Relaxed structures from a DFT study of As on Al's site at the intrinsic stacking fault on (111) in AlP (F-43m)

They can include metastable forms, forms that only their symmetry keeps from distorting, and reference structures, such as a clean host or a free molecule. Many lattices were held, and may come from another functional. Learned potentials proposed many of the starting structures, and made any amorphous part.

A periodic cell with the fault and a point defect at one site (95 Al, 1 As and 96 P atoms), relaxed in r2SCAN:
192
Lattice="11.6084 -6.7021 0 0 13.4042 0 0 0 25.2968" pbc="T T T"
P 9.652 -3.338 2.333
P 3.886 -0.009 2.344
P 1.936 3.369 2.345
P 5.829 3.365 2.333
P 11.594 6.694 2.345
P 1.936 10.026 2.333
P 7.745 0.001 2.361
P 11.607 0.004 2.361
P 9.673 3.347 2.362
P 3.874 6.706 2.362
P 7.735 6.703 2.362
P 5.807 10.049 2.361
Al 11.586 -4.454 3.093
Al 5.814 -1.122 3.141
Al 3.894 2.248 3.092
Al 1.936 5.595 3.141
Al 9.666 5.58 3.141
Al 1.936 12.26 3.093
Al 7.741 -4.47 3.152
Al 9.678 -1.117 3.152
Al 7.739 2.231 3.152
Al 5.802 5.586 3.152
Al -0.001 8.939 3.152
Al 3.872 8.939 3.152
As 1.936 1.118 5.047
P 7.758 -4.475 5.526
P 11.549 -4.432 5.493
P 5.82 -1.125 5.517
P 9.69 -1.128 5.526
P 7.721 2.227 5.526
P 3.932 2.271 5.492
P 1.936 5.603 5.517
P 5.789 5.574 5.526
P 9.659 5.577 5.517
P 0.003 8.957 5.526
P 3.867 8.957 5.526
P 1.935 12.217 5.492
Al 7.754 -2.241 6.329
Al 9.674 1.118 6.322
Al 7.725 4.46 6.33
Al 1.935 7.837 6.33
Al 5.805 7.82 6.322
Al 3.912 -2.223 6.366
Al 5.817 1.076 6.366
Al 0.03 4.5 6.366
Al 3.841 4.5 6.366
Al 11.567 4.479 6.366
Al 9.662 7.779 6.366
P 1.934 1.118 8.568
P 9.694 -5.596 8.715
P 3.869 -2.209 8.715
P 7.74 -2.233 8.691
P 5.783 1.106 8.715
P 9.673 1.118 8.688
P 0.02 4.458 8.715
P 3.849 4.458 8.715
P 7.738 4.469 8.691
P 1.935 7.821 8.691
P 5.804 7.82 8.688
P 0 11.195 8.715
Al 9.678 -3.352 9.481
Al 5.799 -3.346 9.488
Al 7.733 0.003 9.488
Al 0.094 0.056 9.488
Al 3.774 0.056 9.488
Al 1.934 3.243 9.489
Al 5.799 3.349 9.481
Al 9.678 3.357 9.488
Al 0.001 6.697 9.488
Al 3.868 6.697 9.488
Al 7.745 6.705 9.488
Al 1.935 10.06 9.481
P 5.804 -3.351 11.862
P 9.675 -3.351 11.858
P 3.871 0 11.87
P 7.739 0.001 11.862
P 1.934 3.354 11.87
P 5.801 3.351 11.858
P 9.672 3.352 11.862
P -0.001 6.704 11.862
P 3.869 6.704 11.862
P 7.737 6.703 11.862
P 11.606 6.702 11.87
P 1.934 10.056 11.858
Al 7.741 -2.234 12.65
Al 7.735 4.467 12.65
Al 9.677 -5.587 12.653
Al 3.869 -2.228 12.653
Al 1.934 1.118 12.652
Al 5.799 1.115 12.653
Al 9.673 1.118 12.651
Al 0.003 4.467 12.653
Al 3.864 4.467 12.653
Al 1.934 7.823 12.65
Al 5.803 7.82 12.651
Al -0.001 11.176 12.653
P 9.671 -5.583 15.03
P 7.738 -2.233 15.027
P 11.606 -2.233 15.03
P 1.934 1.118 15.032
P 5.805 1.119 15.03
P 9.673 1.118 15.027
P 3.87 4.469 15.03
P 7.738 4.469 15.027
P 1.934 7.82 15.027
P 5.803 7.82 15.027
P 0 11.169 15.03
P 3.869 11.169 15.03
Al 5.803 -3.351 15.811
Al 9.672 -3.35 15.813
Al 0 0.001 15.81
Al 3.868 0.001 15.811
Al 7.738 0.001 15.811
Al 1.934 3.35 15.811
Al 5.804 3.352 15.814
Al 9.673 3.352 15.811
Al -0.001 6.703 15.811
Al 3.869 6.702 15.811
Al 7.738 6.703 15.811
Al 1.934 10.053 15.813
P 5.804 -3.352 18.181
P 9.673 -3.351 18.183
P 0 0 18.181
P 3.869 0 18.181
P 7.739 0 18.181
P 1.934 3.351 18.181
P 5.804 3.351 18.183
P 9.673 3.351 18.181
P 0 6.703 18.181
P 3.869 6.703 18.181
P 7.738 6.702 18.181
P 1.934 10.053 18.183
Al 7.738 -4.468 18.966
Al 1.934 -1.116 18.967
Al 5.803 -1.117 18.963
Al 9.674 -1.117 18.966
Al 0 2.234 18.967
Al 3.868 2.233 18.967
Al 7.739 2.234 18.966
Al 1.934 5.584 18.963
Al 5.804 5.585 18.966
Al 9.674 5.585 18.964
Al -0.001 8.936 18.966
Al 3.87 8.936 18.966
P 7.738 -4.468 21.337
P 1.935 -1.117 21.338
P 5.803 -1.116 21.333
P 9.673 -1.116 21.337
P 0.001 2.233 21.338
P 3.869 2.233 21.338
P 7.741 2.234 21.337
P 1.935 5.582 21.333
P 5.806 5.586 21.337
P 9.676 5.586 21.333
P 0 8.935 21.337
P 3.87 8.934 21.337
Al 9.673 -5.585 22.12
Al 3.871 -2.236 22.12
Al 7.736 -2.232 22.118
Al 1.935 1.117 22.126
Al 5.806 1.117 22.12
Al 9.674 1.117 22.124
Al -0.001 4.469 22.12
Al 3.871 4.469 22.12
Al 7.743 4.47 22.118
Al 1.935 7.815 22.118
Al 5.805 7.819 22.124
Al 0 11.169 22.12
P 9.671 -5.583 24.491
P 7.732 -2.229 24.487
P 11.606 -2.232 24.491
P 1.936 1.117 24.499
P 5.809 1.119 24.491
P 9.675 1.117 24.496
P 3.874 4.47 24.491
P 7.748 4.473 24.487
P 1.936 7.809 24.487
P 5.805 7.819 24.496
P 0.001 11.166 24.491
P 3.871 11.166 24.491
Al 5.805 -3.352 25.284
Al 9.665 -3.346 25.265
Al 3.877 -0.004 25.271
Al 7.741 0.001 25.284
Al 9.675 3.35 25.284
Al 1.936 3.358 25.271
Al 5.815 3.357 25.265
Al 0 6.702 25.284
Al 3.872 6.702 25.284
Al 7.739 6.703 25.284
Al 11.603 6.698 25.272
Al 1.936 10.042 25.265

A periodic cell with the fault and a point defect at one site (95 Al, 1 As and 96 P atoms), relaxed in r2SCAN:
192
Lattice="11.6084 -6.7021 0 0 13.4042 0 0 0 25.2968" pbc="T T T"
P 9.665 -3.346 2.337
P 5.816 3.357 2.337
P 1.936 10.04 2.337
P 5.804 -3.351 2.353
P 0.001 -0.001 2.35
P 3.872 -0.001 2.35
P 7.739 0.001 2.353
P 1.936 3.352 2.35
P 9.677 3.351 2.353
P 0.001 6.7 2.353
P 3.871 6.7 2.353
P 7.742 6.703 2.353
Al 7.739 -4.468 3.142
Al 11.599 -4.462 3.114
Al 5.807 -1.118 3.143
Al 9.674 -1.117 3.142
Al 3.882 2.24 3.114
Al 7.742 2.235 3.142
Al 1.936 5.585 3.143
Al 5.807 5.585 3.142
Al 9.675 5.584 3.143
Al 0.002 8.934 3.142
Al 3.871 8.934 3.142
Al 1.937 12.274 3.114
P 11.504 -4.407 5.466
P 5.808 -1.118 5.515
P 9.667 -1.109 5.513
P 7.753 2.237 5.513
P 3.977 2.294 5.467
P 1.937 5.585 5.515
P 5.815 5.593 5.513
P 9.675 5.584 5.515
P -0.001 8.923 5.513
P 3.874 8.923 5.513
P 7.729 8.939 5.513
P 1.938 12.163 5.466
Al 7.742 -2.235 6.306
Al 11.602 -2.21 6.308
As 1.937 1.117 6.312
Al 5.833 1.111 6.309
Al 9.676 1.116 6.305
Al 11.594 4.447 6.308
Al 3.881 4.492 6.308
Al 7.741 4.467 6.306
Al 1.937 7.819 6.306
Al 5.806 7.818 6.305
Al 9.65 7.813 6.308
Al 3.889 11.149 6.308
P 9.676 -5.586 8.677
P 3.873 -2.236 8.677
P 7.742 -2.235 8.676
P 5.808 1.116 8.678
P 9.677 1.116 8.675
P 0.003 4.468 8.677
P 3.873 4.468 8.677
P 7.742 4.467 8.676
P 1.938 7.818 8.676
P 5.807 7.818 8.675
P 0.003 11.169 8.677
P 1.938 1.117 8.829
Al 5.808 -3.354 9.472
Al 9.676 -3.352 9.474
Al 3.892 -0.012 9.5
Al 7.744 -0.001 9.473
Al 9.676 3.348 9.472
Al 1.938 3.373 9.5
Al 5.808 3.351 9.474
Al 0.002 6.703 9.473
Al 3.874 6.703 9.472
Al 7.74 6.701 9.472
Al 11.592 6.69 9.499
Al 1.938 10.051 9.474
P 5.809 -3.353 11.849
P 7.744 -0.002 11.849
P 9.675 3.349 11.849
P 0.003 6.703 11.849
P 3.873 6.703 11.849
P 7.74 6.7 11.849
P 9.679 -3.353 11.851
P 3.885 -0.008 11.87
P 5.806 3.349 11.851
P 1.938 3.364 11.87
P 11.6 6.694 11.869
P 1.938 10.054 11.85
Al 7.743 -2.236 12.642
Al 1.938 1.116 12.63
Al 9.677 1.116 12.641
Al 7.741 4.466 12.642
Al 1.938 7.819 12.642
Al 5.807 7.818 12.641
Al 5.814 1.116 12.652
Al -0.001 4.473 12.652
Al 3.877 4.473 12.652
Al 9.67 7.818 12.652
Al 0 11.163 12.652
Al 3.876 11.163 12.652
P 9.674 -5.584 15.025
P 7.741 -2.234 15.019
P 1.938 1.116 15.011
P 5.809 1.118 15.026
P 9.676 1.116 15.018
P 0 4.468 15.026
P 3.875 4.468 15.026
P 7.743 4.468 15.019
P 1.937 7.817 15.019
P 5.807 7.818 15.018
P 0.003 11.166 15.025
P 3.872 11.166 15.026
Al 5.808 -3.353 15.807
Al 9.674 -3.35 15.811
Al 0.005 0 15.803
Al 3.87 0 15.803
Al 7.743 -0.001 15.807
Al 1.938 3.348 15.803
Al 9.676 3.349 15.807
Al 5.81 3.352 15.811
Al 0.002 6.703 15.807
Al 3.873 6.703 15.807
Al 7.74 6.701 15.807
Al 1.937 10.049 15.811
P 5.807 -3.352 18.175
P 9.675 -3.351 18.178
P 0.003 0 18.172
P 3.87 0 18.172
P 7.742 -0.001 18.175
P 1.937 3.349 18.172
P 9.675 3.35 18.175
P 5.807 3.351 18.178
P 0.002 6.702 18.176
P 3.872 6.702 18.175
P 7.74 6.701 18.175
P 1.937 10.052 18.178
Al 7.74 -4.469 18.964
Al 1.937 -1.117 18.962
Al 5.805 -1.117 18.96
Al 9.676 -1.117 18.964
Al 0.003 2.233 18.962
Al 3.871 2.233 18.962
Al 7.741 2.233 18.964
Al 1.937 5.583 18.96
Al 5.806 5.585 18.964
Al 9.677 5.585 18.96
Al 0.001 8.935 18.964
Al 3.872 8.935 18.964
P 7.74 -4.469 21.333
P 1.936 -1.117 21.331
P 5.804 -1.116 21.328
P 9.675 -1.117 21.333
P 0.002 2.234 21.331
P 3.87 2.233 21.331
P 7.741 2.234 21.333
P 1.936 5.583 21.328
P 5.806 5.585 21.333
P 9.677 5.586 21.328
P 0.001 8.935 21.333
P 3.871 8.935 21.333
Al 9.675 -5.586 22.119
Al 3.871 -2.234 22.119
Al 7.737 -2.233 22.116
Al 1.936 1.117 22.12
Al 5.805 1.117 22.119
Al 9.675 1.117 22.122
Al 0.001 4.468 22.119
Al 3.871 4.468 22.119
Al 7.743 4.469 22.117
Al 1.936 7.815 22.116
Al 5.806 7.819 22.122
Al 0.001 11.17 22.119
P 9.675 -5.585 24.488
P 3.87 -2.235 24.488
P 7.734 -2.231 24.484
P 1.936 1.117 24.49
P 5.805 1.118 24.488
P 9.675 1.117 24.492
P 0 4.467 24.488
P 3.871 4.467 24.488
P 7.746 4.471 24.485
P 1.936 7.812 24.484
P 5.805 7.819 24.492
P 0.002 11.169 24.488
Al 5.804 -3.351 25.279
Al 9.668 -3.348 25.268
Al 0 -0.001 25.276
Al 3.872 -0.001 25.276
Al 7.739 0.001 25.279
Al 1.936 3.352 25.276
Al 5.812 3.355 25.268
Al 9.676 3.351 25.279
Al 0.001 6.7 25.279
Al 3.871 6.7 25.279
Al 7.741 6.703 25.279
Al 1.936 10.045 25.268

A periodic cell with the fault and a point defect at one site (95 Al, 1 As and 96 P atoms), relaxed in r2SCAN:
192
Lattice="11.6084 -6.7021 0 0 13.4042 0 0 0 25.2968" pbc="T T T"
Al 5.8 -3.346 0.004
Al 7.734 0.002 0.004
Al 0.097 0.056 0.003
Al 3.774 0.055 0.003
Al 1.935 3.24 0.003
Al 9.679 3.356 0.004
Al 0.003 6.696 0.004
Al 3.868 6.696 0.004
Al 7.746 6.704 0.004
P 5.807 -3.351 2.371
P 9.68 -3.354 2.367
P 3.874 -0.002 2.378
P 7.741 -0.002 2.371
P 5.8 3.348 2.367
P 1.935 3.356 2.378
P 9.672 3.351 2.371
P 0.002 6.705 2.371
P 3.869 6.705 2.371
P 7.738 6.7 2.371
P 11.605 6.7 2.378
P 1.935 10.059 2.367
Al 7.743 -4.468 3.153
Al 1.935 -1.107 3.16
Al 5.802 -1.115 3.157
Al 9.677 -1.12 3.153
Al 0.009 2.229 3.16
Al 3.862 2.229 3.16
Al 7.736 2.234 3.153
Al 1.935 5.582 3.157
Al 5.803 5.582 3.153
Al 9.677 5.587 3.157
Al 0.002 8.94 3.153
Al 3.868 8.94 3.153
P 7.741 -4.469 5.524
P 1.935 -1.118 5.531
P 5.807 -1.119 5.528
P 9.675 -1.118 5.524
P 0 2.234 5.531
P 3.87 2.234 5.531
P 7.738 2.233 5.524
P 1.935 5.588 5.528
P 5.803 5.584 5.524
P 9.671 5.583 5.528
P 0 8.938 5.524
P 3.87 8.938 5.524
Al 9.675 -5.586 6.311
Al 3.871 -2.233 6.311
Al 7.741 -2.235 6.31
Al 1.935 1.117 6.313
Al 5.804 1.116 6.311
Al 9.674 1.117 6.306
Al 0.002 4.468 6.311
Al 3.869 4.468 6.311
Al 7.737 4.467 6.31
Al 1.935 7.821 6.31
Al 5.805 7.819 6.306
Al 0 11.171 6.311
P 9.673 -5.586 8.682
P 3.87 -2.234 8.682
P 7.74 -2.235 8.68
P 1.935 1.117 8.684
P 5.805 1.116 8.682
P 9.674 1.117 8.677
P 0 4.468 8.681
P 3.869 4.468 8.681
P 7.738 4.467 8.68
P 1.935 7.82 8.68
P 5.804 7.819 8.677
P 0 11.17 8.682
Al 5.805 -3.352 9.469
Al 9.674 -3.351 9.472
Al 0 0 9.473
Al 3.87 0 9.473
Al 7.74 0 9.47
Al 1.935 3.351 9.473
Al 5.804 3.351 9.472
Al 9.673 3.35 9.469
Al 0 6.703 9.47
Al 3.87 6.703 9.469
Al 7.738 6.702 9.47
Al 1.935 10.054 9.472
P 9.673 -3.351 11.849
P 7.74 0.001 11.847
P 11.607 0 11.847
P 9.674 3.349 11.846
P 5.805 3.352 11.849
P 3.871 6.703 11.846
P 7.738 6.703 11.846
P 1.935 10.052 11.849
P 5.804 10.051 11.846
P 0 0 11.852
P 3.87 0 11.851
P 1.935 3.351 11.851
Al 9.672 -5.585 12.637
Al 7.736 -2.232 12.635
Al 11.607 -2.233 12.637
Al 1.935 1.117 12.643
Al 5.806 1.117 12.637
Al 9.674 1.117 12.641
Al 3.871 4.47 12.637
Al 7.742 4.47 12.635
Al 1.935 7.816 12.635
Al 5.804 7.819 12.641
Al -0.001 11.168 12.637
Al 3.87 11.168 12.637
P 9.67 -5.583 15.014
P 7.73 -2.229 15.011
P 11.605 -2.232 15.014
P 1.935 1.117 15.022
P 5.809 1.119 15.014
P 9.674 1.117 15.02
P 3.874 4.471 15.014
P 7.749 4.473 15.011
P 1.935 7.809 15.011
P 5.805 7.819 15.02
P 0 11.165 15.014
P 3.87 11.165 15.014
Al 9.664 -3.345 15.787
Al 3.876 -0.004 15.793
Al 7.74 0.001 15.807
Al 9.675 3.35 15.807
Al 1.935 3.359 15.793
Al 5.815 3.357 15.786
Al -0.001 6.702 15.807
Al 3.871 6.702 15.807
Al 7.738 6.703 15.807
Al 11.602 6.698 15.793
Al 1.935 10.041 15.787
Al 5.804 10.052 15.807
P 9.651 -3.337 18.152
P 3.886 -0.009 18.163
P 7.745 0.001 18.181
P 11.606 0.004 18.181
P 9.673 3.347 18.181
P 1.935 3.369 18.162
P 5.829 3.365 18.151
P 3.873 6.706 18.181
P 7.735 6.703 18.181
P 11.594 6.693 18.162
P 1.936 10.026 18.152
P 5.807 10.049 18.181
Al 11.586 -4.455 18.911
Al 3.894 2.248 18.911
Al 1.936 12.26 18.911
Al 7.741 -4.471 18.971
Al 5.814 -1.122 18.96
Al 9.677 -1.117 18.971
Al 7.738 2.232 18.971
Al 1.935 5.595 18.96
Al 5.802 5.585 18.971
Al 9.666 5.58 18.96
Al -0.001 8.939 18.971
Al 3.872 8.939 18.971
As 1.936 1.117 20.867
P 7.758 -4.476 21.345
P 11.548 -4.433 21.31
P 5.82 -1.126 21.335
P 9.691 -1.129 21.346
P 7.721 2.227 21.346
P 3.932 2.27 21.31
P 1.935 5.603 21.335
P 5.789 5.573 21.346
P 9.659 5.576 21.336
P 0.003 8.956 21.345
P 3.868 8.956 21.345
P 1.936 12.217 21.311
Al 7.754 -2.242 22.149
Al 9.675 1.117 22.142
Al 7.725 4.46 22.149
Al 1.935 7.836 22.149
Al 5.805 7.819 22.142
Al 3.912 -2.224 22.184
Al 5.817 1.076 22.184
Al 0.031 4.499 22.185
Al 3.84 4.5 22.184
Al 11.567 4.479 22.184
Al 9.662 7.778 22.184
P 1.936 1.117 24.381
P 9.695 -5.598 24.534
P 3.871 -2.21 24.534
P 7.742 -2.235 24.511
P 5.785 1.104 24.534
P 9.674 1.117 24.508
P 0.022 4.457 24.534
P 3.849 4.457 24.534
P 7.738 4.467 24.511
P 1.935 7.821 24.511
P 5.805 7.819 24.508
P 0 11.195 24.534
Al 9.68 -3.354 25.294
Al 5.799 3.348 25.294
Al 1.935 10.06 25.294

A periodic cell with the fault and a point defect at one site (95 Al, 1 As and 96 P atoms), relaxed in r2SCAN:
192
Lattice="11.6084 -6.7021 0 0 13.4042 0 0 0 25.2968" pbc="T T T"
Al 3.891 -0.011 0.015
Al 1.937 3.374 0.016
Al 11.592 6.691 0.015
P 5.809 -3.352 2.359
P 9.677 -3.352 2.357
P 3.883 -0.007 2.38
P 7.743 -0.002 2.359
P 5.806 3.35 2.357
P 9.674 3.35 2.359
P 1.937 3.363 2.381
P 0.003 6.703 2.359
P 3.871 6.703 2.359
P 7.74 6.7 2.359
P 11.6 6.695 2.379
P 1.937 10.053 2.356
Al 7.743 -4.47 3.146
Al 9.678 -1.118 3.146
Al 7.741 2.232 3.147
Al 5.805 5.584 3.147
Al 0.002 8.937 3.147
Al 3.873 8.937 3.147
Al 1.937 -1.119 3.15
Al 5.816 -1.123 3.16
Al 0.002 2.234 3.15
Al 3.873 2.234 3.15
Al 1.937 5.595 3.161
Al 9.668 5.579 3.16
P 7.743 -4.47 5.516
P 1.937 -1.119 5.519
P 5.811 -1.121 5.527
P 9.677 -1.119 5.516
P 0.002 2.233 5.519
P 3.873 2.233 5.52
P 7.741 2.232 5.516
P 1.938 5.589 5.528
P 5.806 5.584 5.516
P 9.672 5.581 5.527
P 0.002 8.936 5.517
P 3.872 8.936 5.516
Al 9.676 -5.587 6.307
Al 3.873 -2.236 6.307
Al 7.745 -2.238 6.309
Al 1.938 1.115 6.305
Al 5.807 1.116 6.307
Al 9.676 1.115 6.304
Al 0.003 4.467 6.307
Al 3.873 4.467 6.307
Al 7.738 4.464 6.309
Al 1.938 7.822 6.309
Al 5.807 7.818 6.303
Al 0.002 11.168 6.307
P 9.677 -5.586 8.675
P 3.871 -2.235 8.676
P 7.743 -2.236 8.677
P 1.937 1.116 8.674
P 5.807 1.116 8.676
P 9.676 1.115 8.672
P 0.003 4.466 8.675
P 3.873 4.467 8.676
P 7.74 4.466 8.677
P 1.938 7.82 8.677
P 5.807 7.818 8.672
P 0.003 11.169 8.676
Al 5.807 -3.353 9.468
Al 9.677 -3.353 9.47
Al 0.003 -0.001 9.469
Al 3.872 -0.001 9.469
Al 7.742 -0.001 9.468
Al 1.938 3.35 9.468
Al 5.806 3.349 9.471
Al 9.676 3.349 9.468
Al 0.002 6.701 9.467
Al 3.873 6.701 9.467
Al 7.741 6.701 9.467
Al 1.937 10.053 9.471
P 5.806 -3.353 11.843
P 9.676 -3.352 11.845
P 0.003 -0.001 11.844
P 3.871 -0.001 11.844
P 7.741 0 11.843
P 1.937 3.35 11.844
P 9.677 3.349 11.843
P 5.807 3.351 11.846
P 0.001 6.7 11.843
P 3.873 6.701 11.843
P 7.741 6.703 11.843
P 1.937 10.052 11.846
Al 9.676 -5.586 12.636
Al 3.872 -2.235 12.636
Al 7.739 -2.234 12.633
Al 1.937 1.116 12.638
Al 5.807 1.116 12.636
Al 9.676 1.116 12.638
Al 0.002 4.467 12.636
Al 3.872 4.467 12.636
Al 7.743 4.469 12.633
Al 1.937 7.815 12.633
Al 5.807 7.818 12.637
Al 0.002 11.169 12.636
P 9.675 -5.586 15.012
P 3.871 -2.236 15.012
P 7.736 -2.232 15.008
P 1.937 1.116 15.014
P 5.807 1.117 15.012
P 9.675 1.116 15.014
P 0.001 4.467 15.012
P 3.873 4.467 15.012
P 7.747 4.471 15.008
P 1.937 7.811 15.007
P 5.806 7.818 15.014
P 0.003 11.168 15.012
Al 5.805 -3.352 15.8
Al 9.669 -3.349 15.79
Al 0.001 -0.002 15.798
Al 3.873 -0.002 15.798
Al 7.74 0 15.801
Al 1.937 3.351 15.798
Al 5.813 3.354 15.79
Al 9.677 3.351 15.801
Al 0.001 6.7 15.8
Al 3.872 6.7 15.8
Al 7.742 6.702 15.801
Al 1.937 10.044 15.789
P 5.805 -3.353 18.171
P 9.666 -3.347 18.156
P 0.002 -0.002 18.169
P 3.873 -0.002 18.169
P 7.74 0 18.171
P 1.937 3.351 18.169
P 5.816 3.355 18.156
P 9.677 3.35 18.171
P 0.001 6.699 18.171
P 3.872 6.699 18.171
P 7.742 6.702 18.171
P 1.937 10.039 18.154
Al 11.601 -4.464 18.934
Al 3.882 2.238 18.933
Al 1.937 12.272 18.932
Al 7.74 -4.469 18.96
Al 5.808 -1.119 18.961
Al 9.675 -1.119 18.96
Al 7.742 2.234 18.96
Al 1.936 5.585 18.96
Al 5.807 5.584 18.96
Al 9.675 5.584 18.96
Al 0.002 8.933 18.96
Al 3.871 8.933 18.96
P 11.505 -4.407 21.286
P 5.807 -1.119 21.333
P 9.667 -1.11 21.331
P 7.753 2.236 21.331
P 11.607 2.219 21.331
P 3.978 2.294 21.286
P 1.937 5.585 21.332
P 5.816 5.592 21.331
P 9.675 5.584 21.332
P 3.876 8.921 21.331
P 7.73 8.938 21.331
P 1.937 12.158 21.284
Al 7.742 -2.236 22.123
Al 11.602 -2.209 22.127
As 1.938 1.114 22.13
Al 5.833 1.111 22.127
Al 9.675 1.115 22.124
Al 11.593 4.445 22.126
Al 3.881 4.492 22.127
Al 7.741 4.467 22.123
Al 1.937 7.818 22.123
Al 5.807 7.817 22.124
Al 9.651 7.813 22.127
Al 3.89 11.147 22.126
P 9.675 -5.587 24.496
P 3.873 -2.235 24.496
P 7.742 -2.234 24.494
P 5.808 1.115 24.496
P 9.676 1.117 24.495
P 0.003 4.47 24.496
P 3.872 4.47 24.496
P 7.741 4.468 24.494
P 1.937 7.819 24.494
P 5.807 7.819 24.495
P 0.001 11.169 24.495
P 1.938 1.118 24.648
Al 5.808 -3.353 25.285
Al 9.676 -3.351 25.284
Al 7.744 -0.001 25.286
Al 9.675 3.35 25.286
Al 5.807 3.351 25.284
Al 0.002 6.704 25.286
Al 3.873 6.704 25.286
Al 7.74 6.701 25.286
Al 1.937 10.052 25.284

A periodic cell with the fault and a point defect at one site (95 Al, 1 As and 96 P atoms), relaxed in r2SCAN:
192
Lattice="11.6084 -6.7021 0 0 13.4042 0 0 0 25.2968" pbc="T T T"
Al 5.818 -3.36 0.012
Al 9.703 -3.321 0.048
Al 3.881 -0.042 0.047
Al 7.738 -0.001 0.004
Al 5.789 3.342 0.011
Al 1.905 3.382 0.047
Al 9.631 3.361 0.047
Al 0 6.719 0.012
Al 3.869 6.702 0.004
Al 7.726 6.66 0.048
Al 1.977 10.063 0.047
P 11.607 -6.702 2.244
P 5.805 -3.352 2.374
P 9.694 -3.362 2.397
P 3.847 -0.012 2.396
P 7.738 0.001 2.37
P 11.607 0.003 2.374
P 1.912 3.34 2.396
P 5.801 3.35 2.373
P 9.672 3.376 2.397
P 3.868 6.702 2.37
P 7.759 6.69 2.397
P 1.934 10.078 2.397
Al 7.743 -4.471 3.157
Al 1.837 -1.061 3.163
Al 5.797 -1.115 3.163
Al 9.674 -1.123 3.163
Al -0.001 2.124 3.163
Al 3.862 2.231 3.156
Al 7.742 2.239 3.163
Al 11.607 2.241 3.156
Al 1.932 5.579 3.163
Al 5.809 5.587 3.163
Al 9.769 5.641 3.163
Al 3.863 8.941 3.163
P 7.743 -4.47 5.527
P 11.607 -4.462 5.538
P 1.938 -1.118 5.538
P 5.805 -1.118 5.53
P 9.673 -1.112 5.531
P 3.863 2.232 5.527
P 7.735 2.235 5.53
P 11.607 2.242 5.527
P 1.932 5.59 5.53
P 5.801 5.584 5.53
P 9.668 5.584 5.538
P 3.871 8.937 5.53
Al 9.681 -5.588 6.32
Al 3.866 -2.231 6.317
Al 7.74 -2.235 6.313
Al 11.607 -2.235 6.317
Al 1.925 1.114 6.32
Al 5.799 1.118 6.313
Al 9.674 1.123 6.313
Al 3.866 4.467 6.313
Al 7.74 4.471 6.317
Al 1.932 7.824 6.313
Al 5.807 7.82 6.313
Al -0.001 11.182 6.32
P 9.672 -5.583 8.69
P 3.872 -2.234 8.687
P 7.74 -2.233 8.683
P 1.935 1.12 8.69
P 5.802 1.118 8.683
P 9.673 1.121 8.683
P -0.001 4.474 8.687
P 3.867 4.47 8.683
P 7.735 4.468 8.687
P 1.934 7.823 8.683
P 5.805 7.82 8.683
P -0.001 11.171 8.69
Al 5.806 -3.35 9.476
Al 9.674 -3.349 9.477
Al 0 0.002 9.479
Al 3.869 0.001 9.477
Al 7.738 0.002 9.473
Al 1.933 3.354 9.477
Al 5.801 3.352 9.476
Al 9.672 3.354 9.477
Al -0.001 6.707 9.476
Al 3.869 6.704 9.473
Al 7.739 6.703 9.477
Al 1.935 10.056 9.477
P 5.806 -3.35 11.853
P 9.674 -3.349 11.854
P 0 0.002 11.856
P 3.87 0.002 11.854
P 7.739 0.002 11.85
P 1.935 3.353 11.854
P 5.803 3.352 11.853
P 9.674 3.352 11.854
P 0 6.705 11.853
P 3.87 6.704 11.85
P 7.739 6.704 11.854
P 1.935 10.054 11.854
Al 9.674 -5.583 12.644
Al 3.87 -2.233 12.64
Al 7.739 -2.231 12.642
Al 1.935 1.119 12.644
Al 5.805 1.118 12.642
Al 9.673 1.118 12.642
Al 0 4.47 12.64
Al 3.87 4.471 12.642
Al 7.739 4.47 12.64
Al 1.936 7.82 12.642
Al 5.804 7.82 12.642
Al 0 11.172 12.644
P 9.675 -5.584 15.022
P 3.869 -2.232 15.016
P 7.739 -2.232 15.02
P 1.936 1.118 15.022
P 5.807 1.119 15.019
P 9.674 1.116 15.02
P 0.001 4.467 15.016
P 3.872 4.47 15.02
P 7.742 4.47 15.016
P 1.936 7.818 15.02
P 5.804 7.821 15.02
P 0.001 11.171 15.022
Al 5.802 -3.348 15.8
Al 9.673 -3.349 15.802
Al 0.001 0.001 15.807
Al 3.872 0.001 15.802
Al 7.74 0.001 15.806
Al 1.937 3.353 15.802
Al 5.809 3.354 15.799
Al 9.674 3.35 15.802
Al 0.001 6.699 15.799
Al 3.871 6.703 15.806
Al 7.738 6.703 15.802
Al 1.937 10.052 15.802
P 5.797 -3.346 18.169
P 9.671 -3.349 18.172
P 0.001 0 18.18
P 3.875 0.002 18.172
P 7.74 0 18.178
P 9.674 3.347 18.172
P 1.939 3.354 18.172
P 5.814 3.356 18.169
P 0.001 6.692 18.169
P 3.871 6.702 18.178
P 7.736 6.704 18.172
P 1.936 10.048 18.172
Al 7.73 -4.463 18.947
Al 3.88 2.24 18.946
Al 0.001 8.925 18.946
Al 1.942 -1.121 18.952
Al 5.806 -1.116 18.966
Al 9.673 -1.117 18.966
Al 0.001 2.241 18.952
Al 7.74 2.233 18.966
Al 1.937 5.585 18.966
Al 5.805 5.586 18.966
Al 9.669 5.581 18.953
Al 3.87 8.935 18.966
P 7.716 -4.455 21.312
P 1.951 -1.127 21.322
P 5.809 -1.117 21.34
P 9.671 -1.114 21.34
P 3.894 2.247 21.311
P 7.738 2.229 21.34
P 0 2.251 21.322
P 1.938 5.588 21.34
P 5.8 5.585 21.34
P 9.659 5.576 21.323
P 0.001 8.909 21.311
P 3.872 8.931 21.341
Al 9.651 -5.572 22.071
Al 3.879 -2.24 22.119
Al 7.742 -2.234 22.131
Al 1.959 1.13 22.07
Al 5.803 1.114 22.13
Al 9.673 1.119 22.13
Al 0 4.477 22.12
Al 3.867 4.468 22.13
Al 7.731 4.463 22.12
Al 1.937 7.821 22.13
Al 5.806 7.816 22.131
Al 0.001 11.143 22.071
As 0 -0.001 24.023
P 9.613 -5.551 24.47
P 3.884 -2.243 24.495
P 7.755 -2.247 24.505
P 5.785 1.109 24.504
P 9.676 1.137 24.505
P 1.995 1.152 24.47
P -0.001 4.485 24.496
P 3.853 4.456 24.504
P 7.723 4.459 24.496
P 1.932 7.839 24.505
P 5.822 7.811 24.505
P -0.001 11.1 24.471
